Relaxed structures: amorphous SiO2/HfO2 with an oxide layer of 75% Zr and 25% Bi

Each slab has the added oxide between SiO2 below and HfO2 above. Learned potentials melted, quenched and relaxed it. DFT then relaxed only its middle, for up to 12 steps.

A slab (Bi2Hf24O111Si24Zr6), relaxed in r2SCAN:
167
Lattice="10.5 0 0 0 10.5 0 0 0 29" pbc="T T F"
O 6.88 1.986 5.091
O 9.453 3.037 5.081
O 0.9 5.006 5.185
O 8.8 5.603 5.306
O 7.811 8.13 5.327
O 8.746 0.333 5.464
O 3.539 5.602 5.483
O 6.226 5.941 5.585
O 4.389 0.881 5.744
Si 8.409 1.913 5.667
Si 9.922 4.499 5.701
O 1.839 7.519 5.695
O 4.967 3.49 5.79
Si 2.026 5.938 5.948
Si 7.684 6.596 5.928
Si 5.539 1.998 6.014
O 10.185 8.838 6.014
O 2.057 10.131 5.996
Si 4.941 5.082 6.101
Si 8.664 9.329 6.075
Si 1.22 8.806 6.438
Si 3.386 0.126 6.785
O 8.416 2.32 7.238
O 10.035 4.465 7.33
O 1.813 5.718 7.549
O 7.998 6.759 7.542
O 3.985 9.291 7.471
O 5.978 1.661 7.56
O 8.048 9.364 7.595
O 4.933 5.23 7.705
O 3.024 1.074 8.029
O 1.68 3.224 8.127
O 1.264 8.725 8.06
Si 0.859 4.606 8.244
O 5.887 7.891 8.254
Si 7.259 2.281 8.354
Si 7.469 8.053 8.394
Si 4.512 8.521 8.772
Si 2.916 2.411 8.87
O 6.815 3.772 8.889
O 4.281 3.195 9.034
Si 5.331 4.409 9.017
O 3.592 7.261 9.261
Si 0.952 9.289 9.578
O 0.612 0.411 9.682
O 7.665 1.455 9.671
O 0.24 5.068 9.66
O 7.819 8.044 9.935
O 4.867 9.542 9.975
O 5.078 5.377 10.308
O 10.282 8.43 10.29
O 2.667 1.871 10.383
Si 3.667 6.192 10.491
O 2.569 4.962 10.591
O 2.182 9.07 10.603
Si 1.199 1.428 10.841
Si 1.002 4.592 10.988
Si 8.86 8.613 11.018
O 0.571 2.972 11.135
Si 7.655 0.999 11.229
O 8.62 10.188 11.318
Si 5.277 9.726 11.531
O 6.138 0.592 11.661
O 3.448 7.099 11.83
O 6.123 8.444 12.028
Si 2.759 8.593 12.044
O 8.32 2.074 12.241
O 0.975 0.767 12.287
O 0.669 5.325 12.365
O 8.609 7.809 12.411
O 3.905 9.701 12.408
Si 7.181 8.089 13.21
O 1.7 8.48 13.246
Zr 10.067 1.799 13.264
Bi 1.851 4.654 13.977
O 6.675 6.834 14.096
O 7.353 9.443 14.082
O 0.358 3.268 14.294
O 5.742 3.027 14.662
O 9.408 0.856 14.796
Zr 0.999 8.009 15.037
Bi 7.689 3.189 15.225
O 1.112 6.062 15.269
O 4.601 8.391 15.546
O 9.806 8.699 15.637
Zr 8.271 9.94 15.738
O 4.213 5.245 15.845
Hf 5.705 6.779 15.832
O 3.761 1.458 16.028
Zr 4.664 3.379 16.258
O 7.233 1.399 16.366
O 6.824 4.839 16.44
O 2.153 8.899 16.415
Zr 4.007 10.047 16.443
O 7.079 8.29 16.499
O 3.066 3.344 18.035
O 5.56 10.181 18.026
O 5.66 3.113 18.119
O 5.699 6.706 18.123
O 8.233 10.163 18.086
O 0.572 3.247 18.24
O 8.228 3.218 18.201
O 0.528 6.728 18.23
O 2.999 6.714 18.22
O 3.033 10.321 18.248
O 8.232 6.663 18.3
O 0.55 10.375 18.253
Hf 7.132 1.458 18.416
Hf 7.142 4.972 18.496
Hf 7.113 8.389 18.483
Zr 1.813 8.454 18.48
Hf 1.783 1.553 18.574
Hf 1.829 5.035 18.557
Hf 9.671 3.22 19.723
Hf 4.409 3.252 19.743
Hf 4.404 6.743 19.712
Hf 9.682 6.722 19.742
Hf 9.687 10.208 19.715
Hf 4.448 10.255 19.772
O 8.584 1.436 19.898
O 3.307 8.509 19.933
O 3.275 1.56 19.969
O 8.601 4.936 20.01
O 3.282 4.969 20
O 8.587 8.491 19.956
O 5.84 1.438 20.125
O 5.827 4.947 20.122
O 5.815 8.5 20.147
O 0.61 1.529 20.209
O 0.62 4.992 20.183
O 0.586 8.508 20.171
O 9.953 3.229 21.848
O 9.952 6.733 21.848
O 4.704 3.234 21.856
O 4.704 6.734 21.855
O 4.705 10.237 21.856
O 9.954 10.234 21.852
O 1.984 3.236 22.043
O 7.233 3.236 22.05
O 1.983 6.734 22.048
O 1.985 10.233 22.047
O 7.233 6.737 22.055
O 7.234 10.239 22.05
Hf 0.869 1.484 22.329
Hf 6.119 1.487 22.339
Hf 0.871 4.982 22.33
Hf 6.121 4.986 22.34
Hf 0.871 8.484 22.332
Hf 6.122 8.488 22.338
Hf 3.455 3.234 23.439
Hf 8.709 3.234 23.437
Hf 3.458 6.733 23.44
Hf 8.711 6.734 23.44
Hf 3.457 10.234 23.439
Hf 8.708 10.236 23.439
O 4.755 1.484 23.816
O 10.007 1.485 23.808
O 4.755 4.985 23.814
O 10.007 4.982 23.805
O 4.755 8.483 23.811
O 10.007 8.479 23.808
O 2.312 1.486 23.855
O 7.563 1.487 23.864
O 2.312 4.984 23.86
O 7.565 4.985 23.866
O 2.313 8.485 23.861
O 7.565 8.49 23.865

A slab (Bi2Hf24O111Si24Zr6), relaxed in r2SCAN:
167
Lattice="10.5 0 0 0 10.5 0 0 0 30" pbc="T T F"
O 8.882 0.385 5.357
O 0.942 1.291 5.451
O 3.593 0.827 5.584
O 0.524 9.231 5.58
O 6.196 0.616 5.67
O 0.556 6.672 5.812
Si 10.387 0.167 5.937
O 2.601 3.229 6.093
Si 7.65 1.052 6.203
Si 2.325 1.642 6.193
O 7.774 2.646 6.15
O 9.667 4.363 6.309
O 2.803 8.039 6.316
Si 1.197 8.036 6.432
O 5.389 7.23 6.499
Si 4.857 0.524 6.568
O 7.023 5.058 6.573
Si 8.195 3.984 6.929
O 4.294 5.002 6.904
Si 0.125 5.529 6.878
Si 5.708 5.776 7.161
Si 4.173 8.086 7.177
Si 2.924 4.26 7.308
O 4.696 9.592 7.269
O 10.269 0.291 7.548
O 1.544 5.079 7.538
O 7.701 0.554 7.755
O 2.305 1.253 7.796
O 4.858 1.587 7.826
O 9.619 6.216 7.972
O 0.794 8.129 8.03
O 8.339 3.732 8.526
O 8.791 8.791 8.452
Si 8.999 10.402 8.458
Si 3.509 1.893 8.703
O 3.242 3.494 8.713
O 5.988 5.991 8.749
O 3.883 7.493 8.671
Si 9.894 7.629 8.708
Si 4.929 6.812 9.736
O 9.268 0.289 9.989
Si 8.159 3.953 10.116
O 3.338 1.235 10.158
O 10.341 7.644 10.263
O 9.137 5.131 10.614
O 6.667 4.208 10.668
O 4.38 5.63 10.761
O 5.34 7.894 10.833
O 8.67 2.616 10.883
Si 8.657 1.068 11.235
O 4.448 3.125 11.349
Si 3.246 2.103 11.524
Si 5.279 4.47 11.463
O 2.413 7.898 11.484
Si 0.832 7.676 11.554
O 7.182 0.606 11.664
O 1.796 2.706 11.857
Si 9.567 5.476 12.146
O 0.477 6.26 12.27
O 9.676 0.84 12.54
O 0.205 8.851 12.509
Zr 4.176 7.914 12.559
O 3.687 1.197 12.796
O 8.351 6.325 12.769
O 7.773 8.809 12.761
O 5.267 9.624 12.82
O 9.809 4.092 12.917
Si 6.774 10.088 12.884
O 5.544 4.699 13.038
Zr 0.521 2.662 13.414
Si 10.468 10.124 13.386
O 1.33 0.522 13.584
O 5.878 7.113 13.642
Si 7.482 7.425 13.552
Si 2.936 0.317 13.883
Bi 6.788 2.995 14.027
O 3.126 9.222 13.968
O 3.286 6.528 14.143
O 7.192 0.344 14.263
O 7.868 4.56 14.773
O 9.914 9.87 14.885
O 9.738 2.072 15.016
O 1.749 2.81 14.97
Zr 4.963 5.638 15.056
O 7.913 7.573 15.107
O 5.128 3.484 15.24
O 3.363 0.758 15.384
O 10.337 7.013 15.413
O 0.283 4.744 15.678
Hf 1.784 6.22 15.739
Hf 8.394 0.694 15.856
Zr 8.793 5.683 16.027
O 3.317 4.83 16.108
Zr 3.607 9.151 16.093
O 7.192 2.229 16.207
Hf 3.446 2.769 16.163
O 4.66 7.474 16.196
O 1.739 8.354 16.209
Hf 0.147 2.984 16.601
O 6.574 5.911 16.585
Hf 10.178 8.576 16.567
O 5.53 9.847 16.66
Zr 6.631 7.975 16.905
O 8.347 9.569 16.972
O 9.589 1.434 17.551
O 1.897 2.66 17.617
O 9.218 4.26 17.629
O 8.83 7.223 17.588
O 4.602 1.984 17.651
O 1.776 6.16 17.726
Bi 6.431 3.006 17.993
O 3.243 9.749 18.02
Hf 5.264 10.338 18.593
O 6.174 8.515 18.742
O 0.222 8.996 18.679
O 6.892 1.041 18.785
Hf 9.064 0.963 19.472
Hf 9.057 7.86 19.525
Hf 9.33 4.675 19.638
Hf 1.968 5.973 19.62
Hf 2.018 9.75 19.594
Hf 2.175 2.604 19.652
O 3.498 0.893 19.817
O 0.752 0.998 19.828
O 0.748 4.031 19.848
O 3.347 4.367 19.755
O 8.292 2.832 19.906
O 7.877 6.151 19.917
O 10.489 6.46 19.86
O 2.842 7.871 19.944
O 8.262 9.694 20.046
O 5.324 9.737 20.929
O 5.393 2.701 21.028
O 5.298 6.214 21.104
O 8.748 1.02 21.602
Hf 4.365 4.462 21.643
O 8.767 4.491 21.624
Hf 4.26 7.904 21.6
O 8.762 7.884 21.608
Hf 4.38 0.98 21.712
O 2.903 2.649 21.676
O 2.869 6.117 21.691
O 2.831 9.742 21.652
Hf 7.277 2.696 21.945
Hf 7.276 6.2 21.945
Hf 7.277 9.697 21.948
O 6.386 0.947 22.57
O 0.362 2.688 22.602
O 6.388 4.448 22.563
O 0.361 6.193 22.604
O 6.386 7.947 22.572
O 0.36 9.691 22.613
Hf 9.798 0.945 23.318
Hf 9.8 4.446 23.305
Hf 9.799 7.946 23.314
O 3.439 0.943 23.491
Hf 2.112 2.692 23.538
O 3.441 4.447 23.49
Hf 2.113 6.194 23.54
O 3.443 7.946 23.502
Hf 2.113 9.691 23.544
O 8.584 2.695 23.665
O 8.582 6.19 23.66
O 8.582 9.691 23.671
O 1.073 0.946 24.387
O 1.073 4.441 24.378
O 1.072 7.94 24.385

A slab (Bi2Hf24O111Si24Zr6), relaxed in r2SCAN:
167
Lattice="10.5 0 0 0 10.5 0 0 0 29" pbc="T T F"
O 8.595 2.858 5.205
O 0.786 3.398 5.381
O 10.207 0.818 5.469
O 5.875 2.416 5.526
O 2.65 5.409 5.543
O 3.262 2.797 5.679
O 1.741 9.798 5.745
Si 10.053 2.413 5.807
O 3.583 8.041 5.753
O 4.184 0.282 5.965
Si 7.246 3.088 6.106
Si 2.167 3.931 6.084
Si 4.482 1.883 6.21
O 9.866 8.601 6.163
O 5.073 6.066 6.317
Si 3.209 9.513 6.34
Si 0.245 10.005 6.279
O 7.181 4.684 6.388
Si 3.532 6.531 6.357
O 7.477 7.368 6.354
Si 6.567 6.095 6.891
Si 8.673 8.107 7.187
O 10.048 2.59 7.417
O 7.49 2.323 7.515
O 2.063 4.099 7.718
O 4.572 2.184 7.799
O 2.935 6.519 7.877
O 3.147 9.309 7.943
O 0.291 10.341 7.869
O 8.343 9.506 7.982
Si 8.811 2.454 8.437
O 6.499 6.269 8.512
O 8.938 7.068 8.456
Si 2.335 5.307 8.789
Si 9.527 10.202 8.879
Si 4.345 3.051 9.198
O 8.917 3.844 9.269
O 3.787 4.578 9.285
O 9.043 1.174 9.356
Si 7.614 6.903 9.502
Si 3.057 9.296 9.559
O 5.894 3.05 9.73
O 2.163 0.056 9.994
O 1.496 5.643 10.086
O 4.577 9.306 10.119
O 3.401 2.244 10.231
O 2.253 8.041 10.242
O 7.016 8.266 10.159
O 6.632 0.493 10.333
O 9.755 9.408 10.271
O 7.918 5.783 10.662
Si 6.064 9.487 10.738
Si 6.498 2.042 10.838
Si 8.502 4.279 10.751
Si 2.366 1.293 11.018
Si 1.944 6.787 11.197
O 7.853 2.885 11.346
O 0.95 1.96 11.422
O 9.683 4.357 11.899
Si 9.716 9.525 11.904
O 5.56 2.137 12.09
O 0.68 6.585 12.22
O 3.237 6.584 12.159
O 9.071 0.468 12.444
O 3.059 0.648 12.372
O 0.736 9.376 12.415
O 6.027 9.49 12.352
O 8.698 8.554 12.688
Zr 10.042 2.209 12.864
Si 10.424 5.383 12.975
O 3.204 3.128 13.384
Zr 4.569 1.667 13.64
O 0.817 4.154 13.648
Si 3.492 6.722 13.776
Zr 7.416 9.705 13.796
Zr 1.972 9.999 13.811
O 0.794 1.238 14.136
O 9.447 5.912 14.098
O 5.051 6.739 14.156
O 6.635 1.03 14.314
Si 2.305 3.967 14.381
O 2.6 7.988 14.359
O 2.844 5.474 14.582
O 9.03 2.386 14.675
O 3.808 0.063 14.774
O 5.029 2.71 15.341
O 6.371 8.818 15.354
O 0.997 9.68 15.571
O 8.748 9.968 15.597
O 7.385 4.523 15.729
Hf 7.149 2.387 15.836
Hf 10.151 0.913 15.901
O 2.2 3.294 15.853
Zr 9.145 5.589 16.054
Bi 5.925 6.312 16.081
Hf 4.825 9.84 16.311
O 0.741 6.082 16.39
Zr 1.565 7.944 16.444
O 8.038 7.133 16.582
O 6.46 0.405 16.936
Hf 3.819 2.851 17.002
O 3.485 8.519 16.999
O 8.637 1.786 17.136
Hf 7.714 9.15 17.167
O 4.067 0.831 17.639
O 5.952 2.857 17.645
O 4.154 4.787 17.581
O 10.41 8.406 17.618
O 0.455 0.954 17.697
O 9.693 4.504 17.706
O 5.812 8.438 17.837
Bi 1.29 4.989 18.355
O 2.203 7.137 18.543
O 2.617 2.658 18.69
O 7.096 5.193 18.801
Hf 6.331 1.224 18.883
O 7.915 10.293 18.858
Hf 9.522 1.168 19.076
Hf 4.1 8.21 19.072
Hf 5.31 4.55 19.17
Hf 0.653 8.226 19.403
O 2.407 9.519 19.397
Hf 3.115 0.91 19.475
O 7.792 2.498 19.523
Hf 8.716 4.282 19.453
O 10.308 2.938 19.845
O 10.42 6.257 19.778
O 4.828 6.446 19.796
O 4.945 10.146 19.769
O 5.025 2.619 19.9
O 10.362 9.983 19.927
O 3.723 1.116 21.488
O 8.973 1.121 21.482
O 3.719 4.619 21.486
O 8.968 4.621 21.483
O 3.722 8.119 21.489
O 8.971 8.113 21.486
O 0.999 1.114 21.684
O 6.251 1.116 21.675
O 0.997 4.616 21.689
O 6.246 4.616 21.676
O 0.999 8.109 21.687
O 6.248 8.116 21.677
Hf 5.133 2.865 21.967
Hf 10.384 2.865 21.97
Hf 5.132 6.365 21.966
Hf 10.382 6.362 21.976
Hf 5.132 9.866 21.97
Hf 10.386 9.863 21.969
Hf 2.47 1.113 23.074
Hf 7.72 1.116 23.066
Hf 2.471 4.613 23.075
Hf 7.717 4.615 23.067
Hf 2.47 8.112 23.076
Hf 7.717 8.114 23.068
O 3.763 2.864 23.44
O 9.011 2.868 23.439
O 3.766 6.365 23.443
O 9.012 6.364 23.447
O 3.764 9.868 23.446
O 9.012 9.868 23.436
O 1.321 2.864 23.5
O 6.57 2.865 23.493
O 1.323 6.363 23.507
O 6.57 6.366 23.492
O 1.321 9.861 23.499
O 6.571 9.866 23.494

A slab (Bi2Hf24O111Si24Zr6), relaxed in r2SCAN:
167
Lattice="10.5 0 0 0 10.5 0 0 0 29" pbc="T T F"
O 2.804 2.815 5.121
O 8.186 3.61 5.103
O 4.209 0.537 5.332
O 5.684 2.677 5.269
O 0.268 4.088 5.442
O 9.304 6.249 5.359
O 7.726 0.898 5.487
O 0.856 7.983 5.544
Si 4.201 2.12 5.694
Si 7.235 2.443 5.777
Si 9.264 4.665 5.776
O 8.827 8.846 5.786
O 6.186 9.282 5.765
O 3.549 8.567 5.852
Si 1.425 3.113 6.013
Si 9.853 7.605 6.095
Si 4.667 9.713 6.153
Si 7.643 9.903 6.178
O 0.707 1.694 6.407
Si 2.077 8.446 6.528
O 1.689 9.894 7.132
O 4.124 2.274 7.3
O 8.797 4.752 7.331
O 7.365 2.613 7.399
O 1.978 3.761 7.398
Si 0.971 0.713 7.69
O 10.065 7.369 7.722
O 4.688 10.034 7.742
O 2.145 7.383 7.76
O 7.71 10.076 7.789
Si 2.926 2.761 8.267
Si 7.881 3.848 8.317
O 10.11 0.345 8.453
O 1.993 1.491 8.697
Si 0.854 7.152 8.725
O 6.766 4.856 8.89
Si 8.688 10.303 9.064
O 0.852 5.665 9.431
Si 4.56 10.216 9.411
O 8.802 3.27 9.509
O 3.564 3.424 9.571
O 5.058 1.25 9.783
O 1.068 8.193 9.888
O 5.455 8.975 9.98
O 9.064 9.048 9.982
O 7.884 0.781 10.118
O 3.211 10.162 10.385
Si 4.608 2.627 10.529
Si 6.505 5.024 10.482
O 5.649 6.352 10.706
O 5.822 3.619 10.89
Si 0.904 5.324 11.009
Si 8.915 3.656 11.069
Si 5.684 7.909 11.188
O 7.948 4.958 11.284
O 10.487 3.972 11.379
Zr 10.393 8.56 11.391
Si 7.742 1.046 11.711
O 2.254 4.822 11.718
O 7.208 8.116 11.713
O 0.154 6.51 11.821
O 1.572 1.295 11.931
Si 2.526 10.441 11.863
O 8.571 2.414 12.028
O 3.849 2.468 11.956
O 1.463 9.299 12.271
O 6.292 1.162 12.391
O 4.697 8.133 12.422
O 8.489 10.318 12.518
Zr 1.894 3.083 12.698
Si 7.932 8.83 12.943
O 3.642 10.483 13.085
O 9.342 8.127 13.252
Zr 4.832 1.751 13.681
O 5.566 3.575 14.246
Bi 0.017 6.426 14.2
O 6.925 8.824 14.197
O 0.862 4.069 14.29
Hf 4.665 8.824 14.267
O 2.96 2.633 14.455
O 5.683 6.407 14.543
O 5.177 0.301 15.032
Si 5.392 4.915 15.107
O 8.717 6.005 15.062
O 3.108 7.954 15.131
Zr 2.117 3.895 15.878
O 3.975 4.849 15.973
Zr 7.228 6.873 16.015
Bi 7.196 10.259 15.979
O 1.584 5.87 16.121
O 0.753 8.32 16.247
Si 2.109 7.433 16.283
O 5.677 8.568 16.256
O 6.39 4.97 16.422
O 8.396 8.526 16.643
O 0.828 3.398 17.56
O 2.929 7.442 17.723
O 0.761 0.048 17.887
O 3.458 3.145 17.854
O 8.248 6.269 17.859
Hf 10.083 8.818 17.883
O 6.107 10.471 17.919
O 8.774 0.16 17.965
O 6.012 3.065 17.995
O 3.552 10.4 18.048
O 8.806 3.293 18.058
Hf 4.971 4.807 18.052
O 5.621 6.767 18.13
Zr 4.794 8.665 18.194
Hf 9.902 5.087 18.33
O 0.262 6.897 18.313
Hf 10.099 1.686 18.37
Hf 4.815 1.52 18.472
Hf 7.403 3.245 19.537
Hf 2.216 3.43 19.481
Hf 7.255 6.786 19.516
Hf 1.947 6.965 19.534
Hf 7.493 10.296 19.534
Hf 2.123 10.382 19.483
O 1.045 1.741 19.743
O 6.278 4.944 19.681
O 0.986 5.013 19.677
O 3.543 5.128 19.697
O 6.234 8.642 19.661
O 0.97 8.756 19.663
O 8.753 8.571 19.774
O 6.276 1.504 19.914
O 3.551 1.649 20.012
O 8.852 1.595 20.012
O 8.804 5.085 20.012
O 3.498 8.553 19.958
O 2.411 3.343 21.62
O 7.662 3.351 21.623
O 2.416 6.848 21.619
O 7.664 6.847 21.625
O 7.665 10.347 21.624
O 2.414 10.354 21.623
O 4.94 3.346 21.817
O 10.19 3.348 21.82
O 4.942 6.849 21.821
O 10.192 6.846 21.813
O 4.944 10.348 21.814
O 10.191 10.347 21.821
Hf 3.825 1.596 22.107
Hf 9.078 1.597 22.108
Hf 3.829 5.097 22.103
Hf 9.076 5.097 22.108
Hf 3.83 8.599 22.105
Hf 9.078 8.596 22.108
Hf 1.163 3.346 23.207
Hf 6.41 3.346 23.207
Hf 1.164 6.846 23.203
Hf 6.414 6.846 23.21
Hf 1.164 10.347 23.209
Hf 6.413 10.347 23.207
O 0.015 1.598 23.635
O 2.456 1.599 23.583
O 5.264 1.596 23.634
O 7.705 1.599 23.578
O 0.017 5.1 23.633
O 2.458 5.096 23.573
O 5.266 5.097 23.632
O 7.707 5.099 23.583
O 0.017 8.594 23.634
O 2.458 8.599 23.575
O 5.267 8.601 23.635
O 7.708 8.597 23.581

A slab (Bi2Hf24O111Si24Zr6), relaxed in r2SCAN:
167
Lattice="10.5 0 0 0 10.5 0 0 0 29" pbc="T T F"
O 7.322 1.73 5.108
O 6.641 9.567 5.187
O 9.236 10.458 5.216
O 0.609 8.67 5.332
O 7.77 4.581 5.425
O 7.495 7.1 5.373
O 1.306 0.767 5.576
O 10.034 6.24 5.639
Si 7.697 0.242 5.66
O 2.22 6.694 5.833
O 4.83 7.526 5.775
Si 6.352 8.117 5.919
Si 0.179 10.134 5.871
O 3.028 2.708 6.046
Si 7.357 3.101 6.014
Si 8.454 5.959 6.016
O 4.219 4.967 6.136
Si 0.727 7.261 6.133
Si 3.73 6.478 6.4
O 5.844 3.1 6.631
Si 1.938 1.7 6.748
Si 4.263 3.494 6.802
O 8.655 2.882 6.943
O 7.672 0.173 7.294
O 0.671 2.4 7.549
O 6.643 8.289 7.502
O 0.143 10.117 7.501
O 8.443 6.073 7.649
O 0.541 7.594 7.734
O 2.887 0.908 7.835
O 3.634 6.554 7.997
Si 9.725 2.888 8.13
Si 7.491 9.409 8.303
O 3.903 3.24 8.395
Si 0.024 8.908 8.582
O 10.012 4.357 8.765
O 8.903 8.822 8.834
Si 3.528 1.816 9.058
Si 9 5.558 9.085
O 9.146 1.894 9.283
O 6.524 9.667 9.548
O 4.945 1.267 9.591
Si 3.52 6.824 9.597
O 7.757 4.995 9.936
O 2.07 6.215 9.911
O 0.704 9.238 9.966
O 9.958 6.397 10.118
O 2.4 2.087 10.204
O 3.577 8.362 10.156
O 4.649 5.982 10.421
Si 5.911 0.315 10.478
Si 8.778 1.635 10.834
Si 0.829 5.843 10.834
O 7.283 1.004 11.053
O 0.924 4.236 11.118
O 10.059 0.747 11.414
Si 2.099 3.139 11.416
Si 7.655 4.378 11.443
Si 0.582 9.938 11.421
O 8.637 3.062 11.601
O 6.075 4.02 11.569
Si 3.605 9.187 11.591
O 4.891 10.206 11.573
O 3.486 3.939 11.668
Si 4.754 4.96 11.67
O 2.174 10.021 11.797
O 1.006 6.618 12.245
O 8.125 5.442 12.535
O 10.311 8.962 12.476
O 1.734 2.347 12.771
O 3.838 8.223 12.837
O 4.694 5.642 13.139
Si 0.37 7.68 13.288
O 9.857 6.82 14.239
Bi 0.314 2.312 14.311
O 1.443 8.16 14.395
Bi 3.548 4.106 14.516
Zr 8.005 5.607 14.52
Hf 4.611 7.415 14.465
O 7.244 3.758 14.677
O 5.871 9.087 14.664
O 6.423 6.593 14.988
O 1.348 3.963 15.114
O 2.897 6.009 15.055
O 1.194 0.63 15.247
Zr 0.82 6.008 15.699
O 9.462 4.976 15.964
Zr 1.663 9.386 16.041
O 7.973 1.127 16.079
O 5.215 1.218 16.123
O 3.609 8.34 16.088
Zr 6.484 10.139 16.092
Zr 6.511 2.834 16.196
O 4.843 4.2 16.23
O 0.39 7.88 16.712
O 8.009 9.598 17.63
O 7.991 3.104 17.659
O 0.681 5.617 17.716
Hf 9.2 1.15 17.819
O 2.783 10.047 17.754
O 0.116 10.102 17.807
O 0.018 2.718 17.889
O 2.974 2.82 17.889
O 3.07 6.239 17.923
O 5.427 9.781 17.867
O 5.55 6.399 17.994
O 8.465 6.461 17.972
O 5.516 2.786 18.142
Hf 9.431 4.594 18.063
Zr 4.107 7.991 18.117
Hf 4.118 1.149 18.227
Hf 4.219 4.58 18.216
Hf 9.415 8.216 18.174
O 7.91 1.095 19.354
Hf 1.481 2.817 19.397
Hf 1.641 6.22 19.426
Hf 1.472 9.963 19.44
Hf 6.898 2.94 19.545
Hf 6.908 6.408 19.453
O 2.625 8.14 19.51
Hf 6.745 9.79 19.473
O 7.995 4.628 19.649
O 2.682 1.103 19.715
O 2.711 4.523 19.719
O 0.143 8.073 19.767
O 7.959 8.185 19.751
O 5.372 0.98 19.888
O 0.136 1.082 19.907
O 0.146 4.57 19.876
O 5.457 4.6 19.894
O 5.402 8.151 19.884
O 6.54 6.335 21.548
O 6.54 9.835 21.55
O 1.29 2.833 21.557
O 6.538 2.838 21.55
O 1.292 6.339 21.556
O 1.291 9.835 21.56
O 4.009 2.836 21.742
O 9.264 2.837 21.75
O 4.014 6.337 21.75
O 9.262 6.339 21.744
O 4.013 9.839 21.743
O 9.265 9.836 21.75
Hf 5.129 1.088 22.029
Hf 10.381 1.087 22.042
Hf 5.126 4.586 22.032
Hf 10.377 4.589 22.035
Hf 5.129 8.088 22.029
Hf 10.381 8.086 22.041
Hf 2.543 2.835 23.14
Hf 7.79 2.836 23.136
Hf 2.543 6.336 23.14
Hf 7.79 6.336 23.135
Hf 2.547 9.836 23.141
Hf 7.793 9.835 23.136
O 1.248 1.088 23.517
O 6.497 1.089 23.503
O 1.245 4.59 23.508
O 6.493 4.587 23.507
O 1.251 8.085 23.515
O 6.497 8.087 23.504
O 3.692 1.087 23.559
O 8.938 1.086 23.563
O 3.687 4.582 23.56
O 8.935 4.589 23.559
O 3.693 8.089 23.559
O 8.939 8.084 23.563
